Relaxed structures from a DFT study of interstitial B in a stack of amorphous Al2O3 between Mo(110) electrodes

They can include metastable forms and reference structures, such as a clean host or a free molecule. Learned potentials proposed many of the starting structures, and made any amorphous part.

A periodic cell (Al66BMo80O99), relaxed in r2SCAN:
246
Lattice="10.3305 0 0 -0.961 10.8722 0 0.2817 -0.5914 27.2371" pbc="T T T"
Mo 1.26 0.735 0.031
Mo 8.747 4.195 0.036
Mo 3.201 8.214 0.016
Mo 8.317 9.546 0.011
Mo 8.941 1.421 0.068
Mo 3.644 2.815 0.077
Mo 6.096 4.956 0.105
Mo 0.829 6.158 0.055
Mo 8.56 6.856 0.074
Mo 5.464 10.542 0.055
Mo 7.02 8.633 2.141
Mo 7.772 0.49 2.202
Mo 5.099 1.171 2.187
Mo 2.479 1.811 2.173
Mo -0.14 2.498 2.21
Mo 7.519 3.16 2.209
Mo 4.879 3.882 2.19
Mo 2.25 4.522 2.185
Mo -0.358 5.162 2.205
Mo 7.299 5.927 2.22
Mo 4.623 6.583 2.209
Mo 1.996 7.214 2.189
Mo -0.632 7.909 2.209
Mo 4.37 9.319 2.167
Mo 1.759 9.963 2.154
Mo -0.864 10.637 2.213
Mo 3.913 0.121 4.418
Mo 1.288 0.764 4.438
Mo 8.961 1.466 4.446
Mo 6.32 2.158 4.425
Mo 3.669 2.822 4.428
Mo 1.046 3.479 4.411
Mo 8.725 4.186 4.442
Mo 6.089 4.854 4.418
Mo 3.441 5.537 4.438
Mo 0.796 6.219 4.426
Mo 8.478 6.911 4.396
Mo 5.833 7.592 4.417
Mo 3.184 8.284 4.409
Mo 0.572 8.929 4.434
Mo 8.247 9.624 4.439
Mo 5.598 10.308 4.409
Mo -0.399 5.181 6.61
Mo 4.622 6.564 6.572
Mo 7.033 8.633 6.611
Mo 4.377 9.278 6.629
Mo 7.772 0.45 6.686
Mo 5.144 1.11 6.652
Mo 2.485 1.819 6.69
Mo -0.154 2.492 6.658
Mo 7.548 3.177 6.701
Mo 4.9 3.827 6.701
Mo 2.238 4.545 6.653
Mo 7.289 5.87 6.656
Mo 1.979 7.232 6.674
Mo 9.685 7.904 6.699
Mo 1.762 9.931 6.681
Mo -0.856 10.637 6.652
Mo 3.388 5.495 8.745
Mo 5.83 7.582 8.661
Mo 3.922 0.081 8.826
Mo 9.129 1.426 8.822
Mo 3.718 2.767 8.816
Mo 8.448 6.849 8.777
Mo 1.363 0.7 8.892
Mo 0.93 3.601 8.87
Mo 8.696 4.201 8.915
Mo 5.987 4.905 8.922
Mo 0.653 6.224 8.925
Mo 3.245 8.134 8.865
Mo 0.474 8.945 8.862
Mo 8.227 9.601 8.947
Mo 5.598 10.364 8.912
Mo 6.316 2.16 8.978
O 7.139 3.73 10.215
O 2.655 4.048 10.19
O 9.779 3.017 10.252
B 6.517 8.707 10.428
O 0.932 7.47 10.478
O 4.014 -0.139 11.032
Al 7.954 0.259 11.029
O 5.31 5.205 10.996
O 3.661 7.823 10.976
O 1.157 1.02 11.053
Al -0.724 10.361 11.093
Al 5.019 1.456 11.155
Al 4.346 9.471 11.169
Al 5.208 6.922 11.37
Al 6.89 4.647 11.786
O 3.476 2.039 11.858
Al 2.605 3.514 11.871
Al 2.565 0.414 11.976
O 8.329 1.731 11.991
Al 0.694 7.98 12.147
Al 7.767 8.236 12.106
O 0.625 9.714 12.115
Al 9.591 3.086 12.177
O 8.679 4.632 12.177
O 8.236 10.159 12.324
O 7.045 6.461 12.357
O 0.979 3.562 12.561
O 9.38 7.483 12.644
O 5.851 1.165 12.776
O 4.049 9.519 12.976
O 6.316 3.642 13.211
O 4.784 6.971 13.167
O 3.264 4.211 13.385
Al 8.925 5.88 13.406
Al 7.396 2.044 13.492
O 1.782 7.625 13.556
Al 3.53 8.046 13.727
Al 4.798 0.21 13.808
O 2.993 0.333 13.754
O 7.095 8.539 13.859
Al 6.364 6.87 14.002
O 8.949 2.872 14.057
Al 7.902 10.121 14.096
Al 4.825 3.831 14.189
Al 1.567 4.3 14.181
O 0.151 5.555 14.22
O 7.723 0.533 14.594
O 7.748 6.031 14.793
O 9.481 10.522 14.917
Al 1.134 6.773 15.029
Al 1.898 -0.078 15.083
O 4.652 2.435 15.231
O 5.306 5.381 15.174
O 0.986 3.13 15.308
O 5.308 -0.323 15.366
O 2.396 5.588 15.368
O 3.841 7.931 15.496
Al 9.518 3.233 15.709
O 1.692 9.405 15.89
Al 3.911 6.217 15.981
Al 6.903 -0.07 16.112
O 2.101 1.184 16.283
Al 6.892 5.285 16.257
O 7.903 3.78 16.371
O 7.442 9.762 16.486
Al 9.839 -0.062 16.601
Al 3.773 1.71 16.558
O 0.458 7.096 16.65
Al 3.495 9.507 16.608
O 9.734 1.706 16.875
Al 1.385 2.735 17.097
O 6.865 1.211 17.314
O 0.201 4.154 17.28
O 6.675 6.79 17.274
Al 0.864 8.682 17.373
O 4.27 0.345 17.546
O 5.211 9.548 17.514
O 5.896 4.361 17.608
O -0.313 9.991 17.581
Al 6.913 2.933 17.731
O 3.143 2.958 17.698
O 4.028 6.27 17.676
Al 6.696 8.506 17.655
Al 0.424 5.743 17.903
O 2.628 8.699 18.072
Al 5.72 0.337 18.629
Al 9.52 1.94 18.659
Al 5.399 5.666 18.734
O 8.268 3.149 18.96
O 1.755 6.22 18.977
Al 3.271 7.214 18.981
O 9.366 0.272 19.149
O 0.849 2.339 19.057
O 5.605 2.225 19.193
Al 4.017 3.051 19.237
O 9.567 5.97 19.184
O 0.391 8.461 19.191
O 7.367 8.627 19.298
Al -0.55 9.963 19.44
Al 2.203 9.663 19.633
Al 8.418 4.777 19.687
O 4.983 7.243 19.696
O 4.005 4.707 19.808
O 3.76 10.325 19.932
O 1.894 -0.037 20.02
O 6.93 0.326 20.028
O 6.736 5.282 19.982
Al 0.816 7.044 20.301
Al 7.409 10.192 20.377
Al 1.611 1.649 20.493
O 3.28 2.184 20.644
Al 6.459 7.679 20.616
O 2.389 8.172 20.578
Al 6.546 1.902 20.882
O 9.048 9.87 21.149
O 9.107 4.594 21.354
Al 3.243 5.072 21.383
Al 4.735 10.111 21.391
O 8.14 2.003 21.526
O 6.293 9.227 21.458
O 5.665 3.33 21.578
O -0.346 7.488 21.618
O 1.914 6.155 21.663
Al 6.178 5.027 21.859
O 7.284 6.638 21.897
O 0.601 2.065 21.953
O 5.424 0.889 22.142
Al 9.363 2.995 22.119
O 4.619 5.909 22.11
Al 8.984 6.181 22.142
Al 4.222 2.467 22.229
Al 2.652 7.738 22.359
O 3.912 8.99 22.497
O 2.968 3.779 22.555
Al -0.446 9.094 22.582
O 1.393 -0.266 23.424
O 1.237 8.323 23.489
O 8.408 8.898 23.648
Al 0.702 1.339 23.655
O 6.165 4.744 23.719
O 9.281 3.509 23.802
Al 4.8 6.001 23.929
O 8.918 6.166 23.885
O 4.402 2.207 24
O 5.875 7.434 24.005
O 5.767 10.257 23.985
Al 5.505 0.739 24.069
O 9.318 0.965 24.066
O 3.341 7.157 24.061
Al 7.616 7.353 24.186
Al 4.629 8.8 24.198
Al 2.393 3.963 24.254
Al 7.498 10.305 24.252
O 1.176 5.317 24.44
O 6.738 1.986 24.705
O 1.504 2.509 24.7
Al 1.525 9.833 24.711
O 3.328 10.269 24.694
Al 5.498 3.451 24.843
O 3.918 4.689 24.9
Al 9.753 4.898 24.903
Al 1.691 7.034 24.881
Al 8.482 2.371 24.976
O 7.761 7.442 25.971
O 4.945 8.46 26.024
O 7.517 10.158 26.009
Mo 4.157 -0.356 27.097
Mo 1.287 2.81 27.066
Mo 3.76 4.987 27.123
Mo 0.879 8.393 27.148
Mo 6.568 1.707 27.173
Mo 6.096 7.036 27.215

A periodic cell (Al66BMo80O99), relaxed in r2SCAN:
246
Lattice="10.3305 0 0 -0.961 10.8722 0 0.2817 -0.5914 27.2371" pbc="T T T"
Mo 1.251 0.705 0.014
Mo 8.731 4.174 0.018
Mo 0.816 6.127 0.043
Mo 8.531 6.832 0.046
Mo 3.182 8.176 -0.002
Mo 5.466 10.534 0.048
Mo 8.928 1.402 0.056
Mo 3.63 2.786 0.065
Mo 6.096 4.938 0.091
Mo 7.005 8.61 2.121
Mo 1.746 9.936 2.136
Mo 7.759 0.465 2.185
Mo 5.085 1.14 2.179
Mo 2.472 1.784 2.152
Mo -0.151 2.474 2.186
Mo 7.5 3.138 2.197
Mo 4.865 3.854 2.161
Mo 2.241 4.5 2.172
Mo -0.373 5.136 2.175
Mo 7.278 5.912 2.202
Mo 4.608 6.564 2.191
Mo 1.978 7.195 2.168
Mo -0.65 7.891 2.188
Mo 4.354 9.295 2.153
Mo -0.881 10.614 2.193
Mo 3.902 0.092 4.402
Mo 1.275 0.736 4.419
Mo 8.948 1.437 4.419
Mo 6.304 2.135 4.401
Mo 3.661 2.799 4.402
Mo 1.033 3.452 4.375
Mo 8.713 4.156 4.411
Mo 6.06 4.844 4.412
Mo 3.425 5.509 4.394
Mo 0.785 6.189 4.392
Mo 8.459 6.89 4.361
Mo 5.801 7.578 4.41
Mo 3.164 8.249 4.398
Mo 0.551 8.909 4.404
Mo 8.219 9.605 4.407
Mo 5.589 10.285 4.388
Mo 5.143 1.083 6.625
Mo 10.165 2.458 6.643
Mo 7.536 3.158 6.65
Mo 2.224 4.506 6.604
Mo 9.925 5.144 6.557
Mo 7.234 5.828 6.602
Mo 4.616 6.578 6.61
Mo 1.967 7.187 6.626
Mo 9.669 7.885 6.606
Mo 7.017 8.608 6.615
Mo 9.427 10.617 6.619
Mo 7.761 0.431 6.657
Mo 2.469 1.777 6.665
Mo 4.88 3.809 6.664
Mo 4.348 9.278 6.688
Mo 1.72 9.9 6.66
Mo 8.484 6.807 8.634
Mo 3.353 5.369 8.744
Mo 5.817 7.566 8.672
Mo 3.855 0.024 8.765
Mo 9.156 1.451 8.809
Mo 3.701 2.737 8.786
Mo 0.45 8.947 8.775
Mo 1.305 0.714 8.904
Mo 6.263 2.152 8.919
Mo 0.971 3.581 8.869
Mo 8.738 4.181 8.85
Mo 5.976 4.905 8.882
Mo 0.597 6.216 8.867
B 4.321 9.179 8.885
Mo 8.261 9.556 8.959
Mo 5.867 10.538 9.075
Mo 2.854 7.765 9.157
O 7.162 3.679 10.048
O 2.693 3.972 10.218
O 9.795 3.062 10.297
O 1.179 7.651 10.452
O 1.134 1.009 11.028
Al 4.874 1.336 11.025
Al 8.211 7.737 11.037
O 2.925 10.597 11.011
O 3.916 7.647 11.121
Al 4.302 9.415 11.164
Al 9.378 10.463 11.162
O 5.498 4.966 11.294
Al 7.54 0.644 11.412
Al 5.187 6.594 11.715
Al 6.927 4.012 11.802
O 3.45 1.955 11.915
Al 2.631 3.471 11.902
Al 2.49 0.344 11.996
O 6.807 7.331 12.032
O 8.023 2.297 12.055
Al 0.717 8.043 12.134
Al 9.62 3.3 12.154
O 8.533 4.779 12.172
O 0.4 9.752 12.2
O 8.997 -0.077 12.343
O 9.423 7.359 12.422
O 5.919 0.966 12.533
O 0.998 3.727 12.548
O 4.065 9.48 12.979
O 3.291 4.179 13.404
Al 8.965 5.921 13.422
O 6.324 3.521 13.462
O 4.874 6.899 13.474
O 1.803 7.663 13.537
O 3.002 0.238 13.741
Al 4.838 0.254 13.803
Al 7.6 2.319 13.831
Al 6.571 7.441 13.816
Al 3.571 8.048 13.815
Al 7.92 10.388 14.038
O 9.179 3.068 14.078
Al 1.615 4.385 14.203
Al 4.777 3.738 14.297
O 0.134 5.634 14.303
O 6.985 8.993 14.314
O 7.59 6.161 14.531
O 7.772 0.793 14.72
O 10.444 -0.245 14.923
Al 1.905 -0.093 15.077
O 4.595 2.168 15.083
Al 1.168 6.874 15.066
O 1.112 3.198 15.348
O 2.405 5.658 15.344
O 4.407 10.502 15.343
O 5.17 5.081 15.398
O 3.784 7.928 15.587
Al 9.649 3.392 15.785
O 1.664 9.373 15.88
Al 3.943 6.193 16.013
Al 6.94 -0.057 16.131
Al 6.821 5.369 16.158
O 2.092 1.161 16.292
O 7.908 3.853 16.252
Al 3.773 1.637 16.543
Al 9.9 0.026 16.629
Al 3.532 9.494 16.619
O 0.447 7.128 16.678
O 7.483 9.953 16.709
O 9.797 1.8 16.911
O 6.73 6.919 17.048
Al 1.429 2.734 17.12
O 6.809 1.278 17.299
O 0.22 4.207 17.275
Al 0.861 8.712 17.397
O 5.219 9.563 17.535
O 4.27 0.309 17.55
Al 6.743 8.557 17.627
O -0.263 10.059 17.611
O 3.207 2.93 17.674
Al 6.986 2.989 17.683
O 6.032 4.44 17.723
O 4.036 6.248 17.722
Al 0.414 5.792 17.923
O 2.622 8.714 18.089
Al 5.735 0.341 18.634
Al 9.556 1.975 18.704
O 8.304 3.202 18.927
Al 5.314 5.596 18.855
O 1.755 6.231 18.994
Al 3.265 7.238 18.986
O 0.897 2.383 19.074
O 9.4 0.318 19.21
O 5.6 2.199 19.247
O 9.549 5.993 19.19
O 0.37 8.465 19.196
Al 4.015 2.989 19.257
O 7.365 8.59 19.305
Al -0.539 9.982 19.458
Al 2.214 9.684 19.647
Al 8.396 4.812 19.698
O 4.95 7.215 19.747
O 3.993 4.646 19.838
O 3.772 10.328 19.942
O 1.9 -0.031 20.049
O 6.945 0.306 20.04
O 6.733 5.364 20.073
Al 0.817 7.065 20.311
Al 7.413 10.159 20.374
Al 1.611 1.649 20.519
Al 6.469 7.63 20.626
O 2.364 8.193 20.594
O 3.283 2.155 20.672
Al 6.537 1.89 20.891
O 9.048 9.853 21.157
O 9.118 4.604 21.352
Al 3.241 5.061 21.41
Al 4.751 10.095 21.395
O 8.143 2.038 21.485
O 6.297 9.193 21.461
O 5.677 3.329 21.619
O -0.341 7.483 21.628
O 1.923 6.159 21.668
Al 6.192 5.018 21.934
O 0.592 2.064 21.96
O 7.302 6.65 22.005
Al 9.363 3.003 22.114
O 4.622 5.88 22.141
O 5.431 0.879 22.151
Al 4.225 2.458 22.244
Al 9.015 6.17 22.168
Al 2.643 7.743 22.365
O 3.909 8.983 22.5
O 2.954 3.76 22.564
Al -0.453 9.085 22.588
O 1.381 -0.274 23.423
O 1.225 8.319 23.495
O 8.4 8.88 23.643
Al 0.682 1.324 23.654
O 9.268 3.495 23.799
O 6.168 4.747 23.776
O 8.947 6.156 23.906
O 9.296 0.947 24.049
O 4.387 2.192 24.011
Al 4.778 5.996 23.961
O 5.844 7.43 24.024
O 5.755 10.245 23.983
Al 5.495 0.725 24.071
O 3.319 7.148 24.067
Al 7.592 7.318 24.128
Al 4.613 8.795 24.199
Al 7.486 10.281 24.24
Al 2.381 3.942 24.262
O 1.17 5.296 24.433
O 6.725 1.973 24.703
O 1.485 2.489 24.703
Al 1.511 9.826 24.71
O 3.313 10.261 24.688
Al 5.482 3.432 24.86
O 3.903 4.67 24.904
Al 9.753 4.873 24.909
Al 1.666 7.018 24.873
Al 8.469 2.352 24.966
O 7.738 7.417 25.936
O 4.909 8.468 26.026
O 7.507 10.141 25.996
Mo 1.277 2.784 27.041
Mo 4.154 -0.386 27.081
Mo 3.745 4.974 27.113
Mo 0.856 8.368 27.138
Mo 6.56 1.688 27.157
Mo 6.084 7.031 27.196
Mo 8.585 8.924 27.219

A periodic cell (Al66BMo80O99), relaxed in r2SCAN:
246
Lattice="10.3305 0 0 -0.961 10.8722 0 0.2817 -0.5914 27.2371" pbc="T T T"
Mo 1.239 0.758 0.009
Mo 8.92 1.443 0.049
Mo 8.723 4.215 0.015
Mo 0.802 6.183 0.038
Mo 8.532 6.879 0.043
Mo 5.446 10.576 0.034
Mo 3.622 2.837 0.057
Mo 6.077 4.985 0.084
Mo 2.458 1.839 2.148
Mo 6.997 8.665 2.11
Mo 4.343 9.349 2.14
Mo 1.738 9.989 2.125
Mo 7.744 0.521 2.175
Mo 5.073 1.196 2.168
Mo -0.163 2.529 2.184
Mo 7.49 3.193 2.186
Mo 4.852 3.91 2.161
Mo 2.228 4.553 2.165
Mo -0.386 5.193 2.179
Mo 7.27 5.959 2.19
Mo 4.6 6.616 2.188
Mo 1.97 7.247 2.168
Mo -0.659 7.937 2.186
Mo -0.887 10.667 2.185
Mo 3.887 0.156 4.393
Mo 1.263 0.792 4.406
Mo 8.928 1.505 4.406
Mo 6.29 2.193 4.398
Mo 3.645 2.855 4.402
Mo 1.017 3.511 4.38
Mo 8.694 4.229 4.408
Mo 6.057 4.895 4.403
Mo 3.414 5.568 4.409
Mo 0.775 6.253 4.395
Mo 8.448 6.952 4.362
Mo 5.793 7.63 4.386
Mo 3.156 8.316 4.393
Mo 0.549 8.961 4.408
Mo 8.209 9.664 4.397
Mo 5.568 10.343 4.383
Mo 7.735 0.497 6.642
Mo 5.118 1.141 6.633
Mo 10.154 2.536 6.601
Mo 2.22 4.585 6.625
Mo 9.894 5.238 6.575
Mo 7.225 5.917 6.606
Mo 4.586 6.62 6.57
Mo 1.951 7.267 6.646
Mo 9.65 7.961 6.624
Mo 7.004 8.673 6.576
Mo 4.342 9.315 6.62
Mo 9.438 10.693 6.588
Mo 2.461 1.847 6.667
Mo 7.517 3.22 6.655
Mo 4.871 3.857 6.682
Mo 1.737 9.965 6.665
Mo 5.763 7.619 8.641
Mo 9.099 1.467 8.744
Mo 3.893 0.122 8.813
Mo 3.681 2.785 8.803
Mo 0.939 3.659 8.783
Mo 8.658 4.273 8.841
Mo 3.387 5.505 8.751
Mo 8.436 6.93 8.769
Mo 0.447 9.03 8.778
Mo 8.201 9.656 8.848
Mo 1.319 0.728 8.902
Mo 5.962 4.919 8.86
Mo 0.634 6.306 8.871
Mo 3.129 8.116 8.946
Mo 5.574 10.416 8.931
Mo 6.295 2.19 8.957
O 9.777 3.057 10.127
O 7.115 3.762 10.191
O 2.611 4.048 10.186
B 6.687 8.712 10.174
O 1.322 7.749 10.265
O 3.99 -0.152 11.016
Al 7.992 0.418 11.041
O 1.133 0.988 11.043
O 5.191 5.19 10.993
O 3.808 7.823 11.037
Al 5.02 1.436 11.14
Al -0.739 10.273 11.107
Al 4.363 9.513 11.199
Al 8.79 6.388 11.27
Al 5.338 6.912 11.371
O 3.474 2.03 11.846
Al 6.712 4.567 11.752
Al 9.678 3.112 11.889
Al 2.597 3.503 11.868
Al 2.554 0.398 11.982
Al 0.96 7.97 12.049
O 8.353 1.936 12.059
O 8.701 4.656 12.131
O 7.114 6.418 12.089
O 0.637 9.687 12.123
O 8.201 10.447 12.209
O -0.518 7.166 12.394
O 0.946 3.543 12.554
O 5.898 1.174 12.759
O 4.084 9.571 12.996
O 6.278 3.645 13.231
O 5.058 7.045 13.211
O 3.221 4.137 13.42
Al 7.388 2.104 13.542
O 1.958 7.557 13.522
Al 6.773 7.14 13.733
O 2.997 0.328 13.75
Al 3.709 8.046 13.76
Al 4.817 0.302 13.878
Al 8.842 4.997 13.898
Al 7.986 10.213 13.931
O 7.24 8.7 14.143
Al 4.768 3.741 14.232
O 8.785 3.237 14.273
Al 1.557 4.23 14.258
O 0.13 5.436 14.371
O 7.828 0.641 14.615
O 7.59 5.907 14.745
O 10.467 -0.304 14.894
Al 1.148 6.761 14.971
Al 1.919 -0.098 15.082
O 4.647 2.188 15.096
O 0.944 3.033 15.346
O 5.141 5.082 15.354
O 2.362 5.537 15.391
O 4.432 10.476 15.367
O 3.862 7.866 15.532
O 1.719 9.38 15.869
Al 9.528 3.244 15.952
Al 3.882 6.144 16.01
Al 6.98 -0.083 16.101
O 2.128 1.145 16.307
Al 6.732 5.238 16.297
Al 9.859 -0.083 16.582
Al 3.805 1.634 16.56
O 7.894 3.851 16.552
O 0.475 7.088 16.618
Al 3.543 9.449 16.607
O 7.457 9.797 16.642
O 9.703 1.678 16.938
Al 1.436 2.676 17.141
O 6.851 1.205 17.312
O 0.234 4.126 17.313
O 6.611 6.733 17.325
Al 0.874 8.674 17.354
O 4.294 0.291 17.553
O 5.209 9.501 17.563
O -0.269 10.014 17.576
O 3.206 2.924 17.672
O 5.829 4.284 17.747
O 3.999 6.246 17.706
Al 6.696 8.475 17.679
Al 6.903 2.899 17.843
Al 0.434 5.75 17.886
O 2.622 8.683 18.074
Al 5.754 0.267 18.63
Al 9.53 1.892 18.725
Al 5.383 5.685 18.76
O 0.885 2.3 19.042
O 8.284 3.115 19.046
O 1.748 6.201 18.986
Al 3.255 7.206 18.993
O 9.386 0.238 19.209
O 5.644 2.166 19.238
Al 4.086 3.057 19.216
O 9.566 5.954 19.159
O 0.364 8.427 19.164
O 7.376 8.553 19.324
Al -0.528 9.944 19.441
Al 2.227 9.663 19.622
Al 8.417 4.785 19.689
O 4.948 7.237 19.733
O 4.017 4.693 19.832
O 3.782 10.297 19.941
O 1.913 -0.058 20.028
O 6.758 5.382 20.027
O 6.957 0.265 20.056
Al 0.804 7.038 20.29
Al 7.429 10.111 20.397
Al 1.652 1.632 20.489
O 3.316 2.177 20.621
Al 6.468 7.594 20.633
O 2.355 8.175 20.579
Al 6.57 1.854 20.908
O 9.074 9.824 21.159
O 9.113 4.578 21.351
Al 3.253 5.064 21.39
Al 4.766 10.075 21.39
O 6.306 9.155 21.478
O 8.153 1.959 21.571
O 5.707 3.317 21.589
O -0.344 7.452 21.621
O 1.928 6.149 21.666
O 0.619 2.053 21.937
Al 6.195 5.009 21.913
O 7.302 6.619 22.007
O 5.434 0.868 22.138
Al 9.376 2.976 22.111
O 4.633 5.884 22.133
Al 4.239 2.458 22.21
Al 9.014 6.144 22.172
Al 2.642 7.734 22.351
O 2.972 3.759 22.544
O 3.906 8.977 22.495
Al -0.437 9.064 22.588
O 1.397 -0.276 23.423
O 1.225 8.313 23.482
Al 0.705 1.325 23.642
O 8.408 8.883 23.644
O 9.29 3.499 23.791
O 6.165 4.735 23.761
Al 4.784 5.994 23.95
O 8.947 6.157 23.913
O 4.402 2.195 23.984
O 5.849 7.426 24.025
O 5.764 10.246 23.97
Al 5.504 0.728 24.054
O 9.323 0.954 24.063
O 3.324 7.15 24.063
Al 7.597 7.325 24.127
Al 2.388 3.948 24.236
Al 4.618 8.795 24.189
Al 7.497 10.292 24.233
O 1.177 5.303 24.432
O 6.734 1.972 24.706
O 1.498 2.498 24.693
Al 1.523 9.828 24.703
O 3.321 10.271 24.683
Al 5.482 3.43 24.847
O 3.903 4.672 24.899
Al 9.763 4.876 24.907
Al 1.673 7.027 24.866
Al 8.48 2.364 24.956
O 7.738 7.453 25.934
O 4.918 8.488 26.017
O 7.498 10.177 25.994
Mo 4.137 -0.334 27.075
Mo 6.546 1.732 27.146
Mo 1.265 2.83 27.052
Mo 3.731 5.012 27.108
Mo 0.854 8.41 27.124
Mo 6.076 7.065 27.187
Mo 3.458 7.635 27.229
Mo 8.581 8.966 27.214
